Relaxed crystal structures

Hf7As4 (C2/m), relaxed in r2SCAN:
{"group": "C2/m", "cell": {"a": 16.13, "b": 3.593, "c": 14.987, "beta": 104.15}, "sites": [["Hf", "2a", 0, 0, 0], ["Hf", "2d", 0, 0.5, 0.5], ["Hf", "4i", 0.0011, 0, 0.6675], ["Hf", "4i", 0.1797, 0, 0.5433], ["Hf", "4i", 0.1973, 0, 0.3096], ["Hf", "4i", 0.2065, 0, 0.7972], ["Hf", "4i", 0.3366, 0, 0.0311], ["Hf", "4i", 0.4296, 0, 0.8304], ["As", "4i", 0.0631, 0, 0.851], ["As", "4i", 0.1769, 0, 0.1093], ["As", "4i", 0.3717, 0, 0.3382], ["As", "4i", 0.3731, 0, 0.5984]]}

Hf7As4 (C2/m), relaxed in OFR2:
{"group": "C2/m", "cell": {"a": 16.118, "b": 3.573, "c": 14.857, "beta": 104.25}, "sites": [["Hf", "2a", 0, 0, 0], ["Hf", "2d", 0, 0.5, 0.5], ["Hf", "4i", 0.0016, 0, 0.6671], ["Hf", "4i", 0.1798, 0, 0.5426], ["Hf", "4i", 0.1981, 0, 0.3094], ["Hf", "4i", 0.2068, 0, 0.7976], ["Hf", "4i", 0.3361, 0, 0.0318], ["Hf", "4i", 0.4295, 0, 0.8295], ["As", "4i", 0.0629, 0, 0.8504], ["As", "4i", 0.1764, 0, 0.1091], ["As", "4i", 0.3716, 0, 0.3383], ["As", "4i", 0.3739, 0, 0.6002]]}
